Relaxed structures: P41212 Ti5Si4(001) on P63/m Nb3Se4(10-10)

3 cells of Ti5Si4(001) on 4 of Nb3Se4(10-10), with [100] along [0001]; the film is strained by +3.9% and +0.4% in the plane and −0.9% along its normal. The learned potential PET-MAD placed the film on the substrate, for up to three pairs of terminations. DFT then relaxed up to 6 Å on each side of the interface, with the rest of the substrate held and the rest of the film rigid, and the same atoms of each slab alone.

The interface (48 Nb, 64 Se, 48 Si and 60 Ti atoms), relaxed in r2SCAN+rVV10:
220
Lattice="6.9392 0 0 0 20.1259 0 0 0 43.2" pbc="T T F"
Se 0.869 1.86 7.458
Se 4.339 1.86 7.458
Se 0.869 11.923 7.458
Se 4.339 11.923 7.458
Se 2.605 4.972 7.782
Se 6.075 4.972 7.782
Se 2.605 15.035 7.782
Se 6.075 15.035 7.782
Se 2.605 8.7 7.981
Se 6.074 8.7 7.981
Se 2.605 18.763 7.981
Se 6.074 18.763 7.981
Nb 0.871 6.86 8.535
Nb 4.34 6.86 8.535
Nb 0.871 16.923 8.535
Nb 4.34 16.923 8.535
Nb 2.603 1.245 9.249
Nb 6.073 1.245 9.249
Nb 2.603 11.308 9.249
Nb 6.073 11.308 9.249
Nb 0.866 3.576 9.387
Nb 4.336 3.576 9.387
Nb 0.866 13.639 9.387
Nb 4.336 13.639 9.387
Nb 2.603 7.922 10.505
Nb 6.073 7.922 10.505
Nb 2.603 17.985 10.505
Nb 6.073 17.985 10.505
Se 0.869 9.981 10.831
Se 4.339 9.981 10.831
Se 0.869 20.044 10.831
Se 4.339 20.044 10.831
Se 0.869 6.017 10.917
Se 4.338 6.017 10.917
Se 0.869 16.08 10.917
Se 4.338 16.08 10.917
Se 2.602 2.945 11.204
Se 6.071 2.945 11.204
Se 2.602 13.008 11.204
Se 6.071 13.008 11.204
Nb 2.602 0.666 12.806
Nb 6.072 0.666 12.806
Nb 2.602 10.729 12.806
Nb 6.072 10.729 12.806
Se 2.602 8.146 13.211
Se 6.072 8.146 13.211
Se 2.602 18.209 13.211
Se 6.072 18.209 13.211
Se 0.867 1.917 14.256
Se 4.337 1.917 14.256
Se 0.867 11.98 14.256
Se 4.337 11.98 14.256
Nb 0.867 9.397 14.661
Nb 4.337 9.397 14.661
Nb 0.867 19.46 14.661
Nb 4.337 19.46 14.661
Se 0.867 7.041 16.169
Se 4.337 7.041 16.169
Se 0.867 17.104 16.169
Se 4.337 17.104 16.169
Se 2.602 0 16.638
Se 6.072 0 16.638
Se 2.602 10.063 16.638
Se 6.072 10.063 16.638
Se 2.602 3.927 16.692
Se 6.072 3.927 16.692
Se 2.602 13.99 16.692
Se 6.072 13.99 16.692
Nb 0.867 2.046 17.05
Nb 4.337 2.046 17.05
Nb 0.867 12.108 17.05
Nb 4.337 12.108 17.05
Nb 2.602 6.411 17.978
Nb 6.072 6.411 17.978
Nb 2.602 16.474 17.978
Nb 6.072 16.474 17.978
Nb 0.872 8.676 18.195
Nb 4.337 8.684 18.172
Nb 0.867 18.746 18.169
Nb 4.34 18.736 18.203
Nb 2.596 2.957 19.104
Nb 6.056 2.954 19.11
Nb 2.586 13.054 19.12
Nb 6.088 13.053 19.118
Se 0.852 1.089 19.485
Se 4.328 1.079 19.474
Se 0.868 5.017 19.53
Se 4.326 4.971 19.457
Se 0.866 11.175 19.496
Se 4.338 11.201 19.52
Se 0.848 15.091 19.552
Se 4.347 15.131 19.628
Se 2.631 8.07 19.996
Se 6.05 8.066 19.985
Se 2.569 18.137 19.999
Se 6.111 18.148 20.001
Nb 5.942 5.643 21.37
Nb 2.731 5.688 21.404
Nb 2.455 15.835 21.479
Nb 6.294 15.959 21.601
Se 2.533 3.042 21.856
Se 2.52 13.232 22.041
Se 6.185 13.389 22.048
Se 5.914 3.022 22.069
Se 0.848 6.99 22.646
Se 4.301 17.244 22.77
Se 4.49 6.995 22.97
Nb 0.812 4.388 23.126
Nb 4.343 14.613 23.214
Se 1.012 17.023 23.338
Nb 4.137 4.378 23.374
Nb 0.949 14.436 23.895
Ti 2.487 6.35 24.419
Ti 2.938 12.347 24.414
Ti 3.086 19.051 24.366
Si 0.464 11.997 24.988
Ti 5.375 16.624 25.006
Si 3.597 1.474 25.141
Ti 5.737 3.252 25.056
Ti 5.293 10.163 25.102
Si 0.564 18.957 25.119
Si 0.463 5.289 25.422
Si 3.322 14.769 25.506
Ti 5.313 6.711 25.741
Si 3.458 8.336 25.674
Ti 1.944 3.308 25.787
Ti 5.375 13.335 25.788
Ti 1.871 16.776 25.878
Ti 5.385 20.044 25.888
Ti 1.809 10.092 25.955
Si 3.955 4.72 26.427
Si 6.74 8.673 26.537
Si 6.885 15.286 26.493
Si 0.035 1.857 26.587
Si 3.97 18.102 26.567
Si 3.87 11.473 26.661
Ti 1.873 13.334 27.04
Ti 2.09 20.099 26.956
Ti 1.927 6.709 27.11
Ti 6.597 17.864 27.331
Ti 6.54 11.188 27.381
Ti 6.568 4.427 27.501
Ti 4.441 2.308 27.795
Ti 4.384 15.729 27.797
Ti 4.359 9.09 27.944
Si 6.446 0.23 28.203
Si 6.361 6.965 28.159
Si 6.386 13.669 28.178
Si 2.297 4.267 28.283
Si 2.284 17.713 28.304
Si 2.252 10.992 28.373
Ti 0.847 2.337 28.922
Ti 4.333 5.669 28.911
Ti 0.794 9.029 28.892
Ti 0.82 15.754 28.878
Ti 4.37 19.097 28.921
Ti 4.329 12.396 28.979
Si 2.918 0.933 29.452
Si 2.88 7.622 29.493
Si 2.878 14.351 29.46
Si 5.718 17.056 29.641
Si 5.683 3.613 29.689
Si 5.726 10.368 29.679
Ti 0.82 5.628 30.045
Ti 0.82 12.337 30.045
Ti 0.82 19.045 30.045
Ti 5.518 1.126 30.429
Ti 5.518 7.835 30.429
Ti 5.518 14.544 30.429
Ti 3.266 3.284 30.815
Ti 3.266 9.992 30.815
Ti 3.266 16.701 30.815
Si 1.179 1.299 31.168
Si 1.179 8.008 31.168
Si 1.179 14.717 31.168
Si 5.299 5.292 31.382
Si 5.299 12.001 31.382
Si 5.299 18.709 31.382
Ti 6.777 3.301 31.944
Ti 3.301 6.69 31.879
Ti 6.777 10.01 31.944
Ti 3.301 13.399 31.879
Ti 6.777 16.719 31.944
Ti 3.301 20.107 31.879
Si 1.852 4.672 32.509
Si 1.852 11.381 32.509
Si 1.852 18.09 32.509
Si 4.616 1.993 32.671
Si 4.616 8.702 32.671
Si 4.616 15.41 32.671
Ti 6.789 0.011 32.98
Ti 6.789 6.719 32.98
Ti 6.789 13.428 32.98
Ti 2.04 2.149 33.407
Ti 2.04 8.858 33.407
Ti 2.04 15.566 33.407
Ti 4.285 4.346 33.93
Ti 4.285 11.054 33.93
Ti 4.285 17.763 33.93
Si 2.318 6.301 34.212
Si 2.318 13.01 34.212
Si 2.318 19.718 34.212
Si 6.325 2.405 34.291
Si 6.325 9.114 34.291
Si 6.325 15.822 34.291
Ti 0.867 4.324 34.918
Ti 0.867 11.032 34.918
Ti 0.867 17.741 34.918
Ti 4.253 0.997 34.985
Ti 4.253 7.705 34.985
Ti 4.253 14.414 34.985
Si 5.903 5.873 35.387
Si 5.903 12.581 35.387
Si 5.903 19.29 35.387
Ti 0.83 0.946 35.69
Ti 0.83 7.655 35.69
Ti 0.83 14.364 35.69
Si 2.704 2.813 35.802
Si 2.704 9.522 35.802
Si 2.704 16.231 35.802

The strained slab of P41212 Ti5Si4(001) alone (48 Si and 60 Ti atoms), relaxed in r2SCAN+rVV10:
108
Lattice="6.9392 0 0 0 20.1259 0 0 0 25.6" pbc="T T F"
Ti 2.951 5.644 7.156
Ti 2.95 12.353 7.156
Ti 2.951 19.062 7.156
Si 0.474 5.15 7.594
Si 0.474 11.858 7.594
Si 0.474 18.567 7.594
Ti 5.263 3.369 7.762
Ti 5.263 10.078 7.762
Ti 5.263 16.786 7.762
Si 3.489 1.391 7.914
Si 3.488 8.099 7.914
Si 3.489 14.808 7.913
Ti 5.432 6.55 8.438
Ti 5.432 13.258 8.438
Ti 5.432 19.967 8.438
Ti 1.942 3.264 8.568
Ti 1.942 9.973 8.568
Ti 1.942 16.682 8.568
Si 6.796 1.928 9.149
Si 6.796 8.636 9.149
Si 6.796 15.345 9.149
Si 3.904 4.745 9.297
Si 3.904 11.454 9.297
Si 3.904 18.163 9.297
Ti 1.926 6.635 9.555
Ti 1.926 13.344 9.555
Ti 1.927 20.053 9.555
Ti 6.571 4.45 10.011
Ti 6.57 11.159 10.011
Ti 6.57 17.867 10.011
Ti 4.362 2.332 10.45
Ti 4.362 9.041 10.45
Ti 4.362 15.749 10.45
Si 6.392 0.239 10.79
Si 6.392 6.948 10.79
Si 6.392 13.656 10.79
Si 2.261 4.278 10.988
Si 2.261 10.987 10.988
Si 2.261 17.695 10.988
Ti 0.799 2.326 11.505
Ti 0.799 9.035 11.505
Ti 0.799 15.743 11.505
Ti 4.332 5.686 11.601
Ti 4.332 12.394 11.601
Ti 4.332 19.103 11.601
Si 2.866 0.924 12.079
Si 2.866 7.633 12.079
Si 2.866 14.341 12.079
Si 5.697 3.636 12.286
Si 5.697 10.345 12.286
Si 5.697 17.053 12.286
Ti 0.803 5.626 12.667
Ti 0.803 12.335 12.667
Ti 0.803 19.043 12.667
Ti 5.501 1.125 13.051
Ti 5.501 7.833 13.051
Ti 5.501 14.542 13.051
Ti 3.249 3.282 13.437
Ti 3.249 9.991 13.437
Ti 3.249 16.699 13.437
Si 1.162 1.298 13.789
Si 1.162 8.006 13.789
Si 1.162 14.715 13.789
Si 5.282 5.29 14.004
Si 5.282 11.999 14.004
Si 5.282 18.708 14.004
Ti 3.284 6.688 14.501
Ti 3.284 13.397 14.501
Ti 3.284 20.106 14.501
Ti 6.76 3.3 14.566
Ti 6.76 10.008 14.566
Ti 6.76 16.717 14.566
Si 1.836 4.671 15.131
Si 1.836 11.379 15.131
Si 1.836 18.088 15.131
Si 4.599 1.991 15.293
Si 4.599 8.7 15.293
Si 4.599 15.409 15.293
Ti 6.772 0.009 15.602
Ti 6.772 6.717 15.602
Ti 6.772 13.426 15.602
Ti 2.023 2.147 16.029
Ti 2.023 8.856 16.029
Ti 2.023 15.565 16.029
Ti 4.269 4.344 16.552
Ti 4.269 11.053 16.552
Ti 4.269 17.761 16.552
Si 2.301 6.299 16.834
Si 2.301 13.008 16.834
Si 2.301 19.717 16.834
Si 6.308 2.403 16.913
Si 6.308 9.112 16.913
Si 6.308 15.82 16.913
Ti 0.85 4.322 17.54
Ti 0.85 11.03 17.54
Ti 0.85 17.739 17.54
Ti 4.237 0.995 17.607
Ti 4.237 7.703 17.607
Ti 4.237 14.412 17.607
Si 5.886 5.871 18.009
Si 5.886 12.58 18.009
Si 5.886 19.288 18.009
Ti 0.813 0.945 18.311
Ti 0.813 7.653 18.311
Ti 0.813 14.362 18.311
Si 2.687 2.812 18.424
Si 2.687 9.52 18.424
Si 2.687 16.229 18.424

The interface (48 Nb, 64 Se, 48 Si and 60 Ti atoms), relaxed in r2SCAN+rVV10:
220
Lattice="6.9392 0 0 0 20.1259 0 0 0 43.2" pbc="T T F"
Se 0.869 1.86 7.394
Se 4.339 1.86 7.394
Se 0.869 11.923 7.394
Se 4.339 11.923 7.394
Se 2.605 4.972 7.717
Se 6.075 4.972 7.717
Se 2.605 15.035 7.717
Se 6.075 15.035 7.717
Se 2.605 8.7 7.916
Se 6.074 8.7 7.916
Se 2.605 18.763 7.916
Se 6.074 18.763 7.916
Nb 0.871 6.86 8.471
Nb 4.34 6.86 8.471
Nb 0.871 16.923 8.471
Nb 4.34 16.923 8.471
Nb 2.603 1.245 9.184
Nb 6.073 1.245 9.184
Nb 2.603 11.308 9.184
Nb 6.073 11.308 9.184
Nb 0.866 3.576 9.323
Nb 4.336 3.576 9.323
Nb 0.866 13.639 9.323
Nb 4.336 13.639 9.323
Nb 2.603 7.922 10.44
Nb 6.073 7.922 10.44
Nb 2.603 17.985 10.44
Nb 6.073 17.985 10.44
Se 0.869 9.981 10.767
Se 4.339 9.981 10.767
Se 0.869 20.044 10.767
Se 4.339 20.044 10.767
Se 0.869 6.017 10.853
Se 4.338 6.017 10.853
Se 0.869 16.08 10.853
Se 4.338 16.08 10.853
Se 2.602 2.945 11.14
Se 6.071 2.945 11.14
Se 2.602 13.008 11.14
Se 6.071 13.008 11.14
Nb 2.602 0.666 12.742
Nb 6.072 0.666 12.742
Nb 2.602 10.729 12.742
Nb 6.072 10.729 12.742
Se 2.602 8.146 13.147
Se 6.072 8.146 13.147
Se 2.602 18.209 13.147
Se 6.072 18.209 13.147
Se 0.867 1.917 14.192
Se 4.337 1.917 14.192
Se 0.867 11.98 14.192
Se 4.337 11.98 14.192
Nb 0.867 9.397 14.597
Nb 4.337 9.397 14.597
Nb 0.867 19.46 14.597
Nb 4.337 19.46 14.597
Se 0.867 7.041 16.105
Se 4.337 7.041 16.105
Se 0.867 17.104 16.105
Se 4.337 17.104 16.105
Se 2.602 0 16.574
Se 6.072 0 16.574
Se 2.602 3.927 16.628
Se 6.072 3.927 16.628
Se 2.602 10.063 16.574
Se 6.072 10.063 16.574
Se 2.602 13.99 16.628
Se 6.072 13.99 16.628
Nb 0.867 2.046 16.986
Nb 4.337 2.046 16.986
Nb 0.867 12.108 16.986
Nb 4.337 12.108 16.986
Nb 2.602 6.411 17.914
Nb 6.072 6.411 17.914
Nb 2.602 16.474 17.914
Nb 6.072 16.474 17.914
Nb 4.344 8.664 18.147
Nb 0.86 18.76 18.078
Nb 4.317 18.754 18.107
Nb 0.874 8.664 18.151
Nb 2.622 2.957 19.044
Nb 6.117 2.959 19.05
Nb 2.603 13.051 19.045
Nb 6.029 13.065 19.047
Se 0.897 1.077 19.406
Se 4.367 1.093 19.415
Se 4.319 11.179 19.445
Se 0.909 4.988 19.474
Se 4.391 4.994 19.464
Se 0.848 11.211 19.466
Se 0.835 15.096 19.509
Se 4.274 15.114 19.544
Se 2.547 18.155 19.889
Se 6.076 18.172 19.879
Se 2.62 8.023 19.963
Se 6.086 8.022 19.968
Nb 2.693 5.567 21.427
Nb 6.146 5.588 21.43
Nb 2.444 15.943 21.446
Nb 6.012 15.969 21.418
Se 2.71 2.983 21.803
Se 6.245 2.998 21.873
Se 5.896 13.395 22.109
Se 2.667 13.335 22.327
Se 4.203 17.436 22.55
Se 1.031 6.82 22.863
Se 4.397 6.931 22.88
Se 0.675 17.376 22.927
Nb 4.459 4.245 23.134
Nb 0.802 14.752 23.304
Nb 1.069 4.15 23.439
Nb 4.29 15.035 23.564
Si 1.468 1.557 24.471
Ti 6.123 12.654 24.541
Ti 6.802 19.479 24.532
Ti 6.237 6.147 24.629
Si 1.464 8.458 24.649
Si 4.414 10.949 24.975
Si 4.662 17.919 24.978
Ti 2.884 6.328 25.115
Si 2.186 15.445 25.15
Ti 2.941 12.917 25.198
Ti 2.949 19.776 25.309
Ti 6.436 2.874 25.424
Ti 6.628 16.421 25.387
Ti 6.426 9.631 25.525
Si 4.493 4.434 25.577
Si 5.152 0.773 26.035
Si 5.106 14.421 26.02
Si 0.975 4.893 26.102
Si 4.975 7.701 26.116
Si 0.945 11.615 26.131
Si 1.165 18.318 26.267
Ti 2.793 2.856 26.428
Ti 2.957 9.658 26.571
Ti 0.751 14.153 26.826
Ti 3.35 16.671 26.773
Ti 0.792 0.736 26.927
Ti 0.7 7.448 26.914
Ti 5.45 12.031 27.372
Ti 5.676 18.654 27.45
Ti 5.598 5.369 27.544
Si 3.346 14.015 27.64
Si 3.369 0.563 27.673
Si 3.278 7.275 27.691
Si 0.535 3.27 27.858
Si 0.532 10.002 27.907
Si 0.632 16.674 27.917
Ti 5.477 1.873 28.39
Ti 5.458 8.601 28.435
Ti 5.504 15.314 28.398
Ti 1.988 5.271 28.485
Ti 2.006 12.026 28.46
Ti 2.051 18.71 28.568
Si 4.027 3.895 29.015
Si 4.01 10.621 29.004
Si 4.122 17.37 29.09
Si 6.899 6.67 29.245
Si 6.87 13.335 29.187
Si 6.892 20.061 29.227
Ti 2.011 1.916 29.543
Ti 2.007 8.633 29.555
Ti 2.053 15.321 29.56
Ti 4.25 6.452 29.968
Ti 4.25 13.16 29.968
Ti 4.25 19.869 29.968
Ti 6.493 4.245 30.355
Ti 6.493 10.954 30.355
Ti 6.493 17.662 30.355
Si 4.451 2.247 30.726
Si 4.451 8.956 30.726
Si 4.451 15.664 30.726
Si 1.615 6.25 30.928
Si 1.615 12.958 30.928
Si 1.615 19.667 30.928
Ti 3.085 4.308 31.403
Ti 3.085 11.017 31.403
Ti 3.085 17.726 31.403
Ti 6.489 0.945 31.506
Ti 6.489 7.654 31.506
Ti 6.489 14.362 31.506
Si 1.012 2.893 32.022
Si 1.012 9.601 32.022
Si 1.012 16.31 32.022
Si 5.137 5.569 32.222
Si 5.137 12.277 32.222
Si 5.137 18.986 32.222
Ti 3.121 0.916 32.564
Ti 3.121 7.624 32.564
Ti 3.121 14.333 32.564
Ti 5.33 3.078 32.988
Ti 5.33 9.786 32.988
Ti 5.33 16.495 32.988
Ti 0.665 5.247 33.428
Ti 0.665 11.956 33.428
Ti 0.665 18.665 33.428
Si 2.681 3.346 33.701
Si 2.681 10.055 33.701
Si 2.681 16.763 33.701
Si 5.544 0.56 33.864
Si 5.544 7.269 33.864
Si 5.544 13.978 33.864
Ti 0.695 1.893 34.434
Ti 0.695 8.602 34.434
Ti 0.695 15.31 34.434
Ti 4.162 5.179 34.565
Ti 4.162 11.887 34.565
Ti 4.162 18.596 34.565
Si 2.235 6.704 35.059
Si 2.235 13.413 35.059
Si 2.235 20.121 35.059
Ti 4.006 1.986 35.279
Ti 4.006 8.695 35.279
Ti 4.006 15.403 35.279
Si 6.172 3.762 35.377
Si 6.172 10.47 35.377
Si 6.172 17.179 35.377
Ti 1.737 4.24 35.839
Ti 1.737 10.949 35.839
Ti 1.737 17.657 35.839

The strained slab of P41212 Ti5Si4(001) alone (48 Si and 60 Ti atoms), relaxed in r2SCAN+rVV10:
108
Lattice="6.9392 0 0 0 20.1259 0 0 0 25.6" pbc="T T F"
Si 1.476 1.391 7.095
Si 1.476 8.1 7.095
Si 1.476 14.809 7.095
Ti 6.546 6.248 7.26
Ti 6.546 12.957 7.26
Ti 6.546 19.665 7.26
Si 4.681 4.468 7.57
Si 4.681 11.176 7.57
Si 4.681 17.885 7.57
Ti 6.578 2.88 8.03
Ti 2.996 6.284 7.965
Ti 6.579 9.589 8.03
Ti 2.996 12.993 7.965
Ti 6.579 16.297 8.03
Ti 2.996 19.701 7.965
Si 5.062 0.978 8.66
Si 5.062 7.687 8.66
Si 5.062 14.396 8.66
Si 1.074 4.861 8.76
Si 1.074 11.57 8.76
Si 1.074 18.279 8.76
Ti 3.017 2.931 9.012
Ti 3.017 9.64 9.012
Ti 3.016 16.348 9.011
Ti 0.769 0.719 9.544
Ti 0.769 7.428 9.544
Ti 0.769 14.137 9.544
Ti 5.578 5.297 10.024
Ti 5.578 12.006 10.024
Ti 5.578 18.714 10.024
Si 3.361 0.583 10.292
Si 3.361 7.292 10.292
Si 3.361 14.001 10.292
Si 0.601 3.255 10.456
Si 0.601 9.964 10.456
Si 0.601 16.672 10.456
Ti 5.519 1.885 11.024
Ti 5.519 8.594 11.024
Ti 5.519 15.303 11.024
Ti 2.042 5.283 11.1
Ti 2.042 11.992 11.1
Ti 2.042 18.701 11.1
Si 4.044 3.876 11.565
Si 4.044 10.585 11.565
Si 4.044 17.293 11.565
Si 6.883 6.608 11.813
Si 6.883 13.317 11.813
Si 6.883 20.025 11.813
Ti 2.013 1.896 12.152
Ti 2.013 8.605 12.152
Ti 2.013 15.313 12.152
Ti 4.257 6.425 12.553
Ti 4.257 13.134 12.553
Ti 4.257 19.842 12.553
Ti 6.501 4.218 12.94
Ti 6.501 10.927 12.94
Ti 6.501 17.636 12.94
Si 4.459 2.22 13.311
Si 4.459 8.929 13.311
Si 4.459 15.638 13.311
Si 1.623 6.223 13.513
Si 1.623 12.931 13.513
Si 1.623 19.64 13.513
Ti 3.093 4.282 13.988
Ti 3.093 10.99 13.988
Ti 3.093 17.699 13.988
Ti 6.496 0.918 14.091
Ti 6.496 7.627 14.091
Ti 6.496 14.336 14.091
Si 1.019 2.866 14.607
Si 1.019 9.574 14.607
Si 1.019 16.283 14.607
Si 5.144 5.542 14.807
Si 5.144 12.251 14.807
Si 5.144 18.959 14.807
Ti 3.129 0.889 15.149
Ti 3.129 7.598 15.149
Ti 3.129 14.306 15.149
Ti 5.338 3.051 15.573
Ti 5.338 9.759 15.573
Ti 5.338 16.468 15.573
Ti 0.673 5.22 16.013
Ti 0.673 11.929 16.013
Ti 0.673 18.638 16.013
Si 2.688 3.319 16.286
Si 2.688 10.028 16.286
Si 2.688 16.737 16.286
Si 5.552 0.534 16.45
Si 5.552 7.242 16.45
Si 5.552 13.951 16.45
Ti 0.702 1.866 17.019
Ti 0.702 8.575 17.019
Ti 0.702 15.284 17.019
Ti 4.17 5.152 17.15
Ti 4.17 11.861 17.15
Ti 4.17 18.569 17.15
Si 2.243 6.677 17.643
Si 2.243 13.386 17.643
Si 2.243 20.095 17.643
Ti 4.013 1.96 17.864
Ti 4.013 8.668 17.864
Ti 4.013 15.377 17.864
Si 6.18 3.735 17.962
Si 6.18 10.443 17.962
Si 6.18 17.152 17.962
Ti 1.744 4.213 18.424
Ti 1.744 10.922 18.424
Ti 1.744 17.631 18.424

The interface (48 Nb, 64 Se, 48 Si and 60 Ti atoms), relaxed in r2SCAN+rVV10:
220
Lattice="6.9392 0 0 0 20.1259 0 0 0 43.2" pbc="T T F"
Se 0.869 1.86 7.428
Se 4.339 1.86 7.428
Se 0.869 11.923 7.428
Se 4.339 11.923 7.428
Se 2.605 4.972 7.751
Se 6.075 4.972 7.751
Se 2.605 15.035 7.751
Se 6.075 15.035 7.751
Se 2.605 8.7 7.95
Se 6.074 8.7 7.95
Se 2.605 18.763 7.95
Se 6.074 18.763 7.95
Nb 0.871 6.86 8.505
Nb 4.34 6.86 8.505
Nb 0.871 16.923 8.505
Nb 4.34 16.923 8.505
Nb 2.603 1.245 9.218
Nb 6.073 1.245 9.218
Nb 2.603 11.308 9.218
Nb 6.073 11.308 9.218
Nb 0.866 3.576 9.357
Nb 4.336 3.576 9.357
Nb 0.866 13.639 9.357
Nb 4.336 13.639 9.357
Nb 2.603 7.922 10.474
Nb 6.073 7.922 10.474
Nb 2.603 17.985 10.474
Nb 6.073 17.985 10.474
Se 0.869 9.981 10.8
Se 4.339 9.981 10.8
Se 0.869 20.044 10.8
Se 4.339 20.044 10.8
Se 0.869 6.017 10.887
Se 4.338 6.017 10.887
Se 0.869 16.08 10.887
Se 4.338 16.08 10.887
Se 2.602 2.945 11.174
Se 6.071 2.945 11.174
Se 2.602 13.008 11.174
Se 6.071 13.008 11.174
Nb 2.602 0.666 12.776
Nb 6.072 0.666 12.776
Nb 2.602 10.729 12.776
Nb 6.072 10.729 12.776
Se 2.602 8.146 13.181
Se 6.072 8.146 13.181
Se 2.602 18.209 13.181
Se 6.072 18.209 13.181
Se 0.867 1.917 14.226
Se 4.337 1.917 14.226
Se 0.867 11.98 14.226
Se 4.337 11.98 14.226
Nb 0.867 9.397 14.631
Nb 4.337 9.397 14.631
Nb 0.867 19.46 14.631
Nb 4.337 19.46 14.631
Se 0.867 7.041 16.139
Se 4.337 7.041 16.139
Se 0.867 17.104 16.139
Se 4.337 17.104 16.139
Se 2.602 0 16.608
Se 6.072 0 16.608
Se 2.602 10.063 16.608
Se 6.072 10.063 16.608
Se 2.602 3.927 16.662
Se 6.072 3.927 16.662
Se 2.602 13.99 16.662
Se 6.072 13.99 16.662
Nb 0.867 2.046 17.02
Nb 4.337 2.046 17.02
Nb 0.867 12.108 17.02
Nb 4.337 12.108 17.02
Nb 2.602 6.411 17.948
Nb 6.072 6.411 17.948
Nb 2.602 16.474 17.948
Nb 6.072 16.474 17.948
Nb 4.329 8.678 18.147
Nb 4.343 18.763 18.119
Nb 0.875 8.67 18.191
Nb 0.851 18.748 18.162
Nb 2.568 2.958 19.083
Nb 6.084 2.972 19.076
Nb 2.619 13.044 19.057
Nb 6.077 13.034 19.078
Se 0.855 1.083 19.449
Se 4.325 1.114 19.457
Se 4.282 4.981 19.513
Se 0.876 11.179 19.478
Se 4.348 11.171 19.46
Se 4.365 15.09 19.48
Se 0.898 5.038 19.566
Se 0.836 15.135 19.582
Se 2.642 18.189 19.939
Se 2.649 8.035 19.99
Se 6.025 8.048 19.967
Se 6.016 18.151 19.954
Nb 5.938 5.666 21.409
Nb 2.781 15.954 21.41
Nb 5.843 15.894 21.498
Nb 2.736 5.687 21.61
Se 2.71 13.33 21.75
Se 6.064 2.991 21.81
Se 2.506 3.073 22.143
Se 6.026 13.322 22.217
Se 0.821 7.116 22.619
Se 0.849 17.251 22.608
Nb 1.07 14.743 23.079
Se 4.566 6.907 23.198
Nb 0.598 4.489 23.313
Se 4.342 17.099 23.308
Nb 4.475 4.192 23.388
Nb 4.119 14.475 23.606
Si 2.139 12.428 24.236
Si 1.891 19.546 24.224
Si 2.49 5.627 24.477
Ti 2.172 16.71 24.774
Ti 0.088 1.091 24.864
Ti 2.244 3.096 24.963
Ti 0.065 7.664 24.972
Ti 2.101 9.929 25.042
Ti 6.767 13.909 24.952
Si 6.477 3.553 25.524
Ti 4.171 18.861 25.492
Si 6.587 10.132 25.671
Ti 4.317 12.229 25.683
Si 6.677 16.588 25.728
Ti 4.614 5.557 25.75
Si 2.401 14.224 25.758
Si 2.548 7.488 26.007
Si 2.48 0.729 26.095
Ti 4.526 2.182 26.459
Ti 4.561 8.87 26.505
Ti 4.511 15.447 26.47
Ti 0.963 18.781 26.537
Ti 1.025 5.45 26.561
Ti 1.037 12.126 26.656
Si 5.879 0.081 27.02
Si 6.045 6.882 27.229
Si 3.038 17.389 27.204
Si 3.082 4.074 27.267
Si 3.054 10.716 27.288
Si 5.902 13.464 27.272
Ti 0.941 2.116 27.609
Ti 1.034 8.79 27.689
Ti 1.058 15.42 27.716
Ti 5.651 17.682 27.924
Ti 5.73 4.273 28.027
Ti 5.694 10.966 28.038
Ti 3.447 19.826 28.417
Ti 3.505 6.466 28.46
Ti 3.457 13.128 28.466
Si 5.496 1.759 28.784
Si 5.537 15.204 28.84
Si 5.528 8.498 28.851
Si 1.394 4.452 28.975
Si 1.404 11.144 29.029
Si 1.361 17.846 28.958
Ti 3.45 16.46 29.546
Ti 6.851 19.82 29.479
Ti 3.449 3.047 29.578
Ti 6.871 6.39 29.566
Ti 3.461 9.745 29.59
Ti 6.877 13.084 29.559
Si 1.985 1.093 30.106
Si 1.985 7.802 30.106
Si 1.985 14.511 30.106
Si 4.809 5.102 30.297
Si 4.809 11.81 30.297
Si 4.809 18.519 30.297
Ti 6.869 3.091 30.678
Ti 6.869 9.8 30.678
Ti 6.869 16.508 30.678
Ti 4.626 0.891 31.058
Ti 4.626 7.6 31.058
Ti 4.626 14.309 31.058
Ti 2.367 5.422 31.454
Ti 2.367 12.131 31.454
Ti 2.367 18.84 31.454
Si 0.297 0.695 31.819
Si 0.297 7.404 31.819
Si 0.297 14.113 31.819
Si 4.394 3.43 31.984
Si 4.394 10.138 31.984
Si 4.394 16.847 31.984
Ti 2.392 2.025 32.53
Ti 2.392 8.733 32.53
Ti 2.392 15.442 32.53
Ti 5.873 5.432 32.61
Ti 5.873 12.141 32.61
Ti 5.873 18.85 32.61
Si 0.947 4.043 33.151
Si 0.947 10.752 33.151
Si 0.947 17.46 33.151
Si 3.727 0.019 33.318
Si 3.727 6.727 33.318
Si 3.727 13.436 33.318
Ti 5.879 2.024 33.562
Ti 5.879 8.732 33.562
Ti 5.879 15.441 33.562
Ti 1.172 6.533 34.11
Ti 1.172 13.241 34.11
Ti 1.172 19.95 34.11
Ti 3.378 4.315 34.348
Ti 3.378 11.024 34.348
Ti 3.378 17.732 34.348
Si 1.304 2.382 34.9
Si 1.304 9.091 34.9
Si 1.304 15.799 34.9
Si 5.467 6.454 34.996
Si 5.467 13.163 34.996
Si 5.467 19.872 34.996
Ti 3.338 1.101 35.548
Ti 6.803 4.408 35.473
Ti 3.338 7.81 35.548
Ti 6.803 11.117 35.473
Ti 3.338 14.519 35.548
Ti 6.803 17.825 35.473
Si 4.929 2.898 35.836
Si 4.929 9.607 35.836
Si 4.929 16.316 35.836
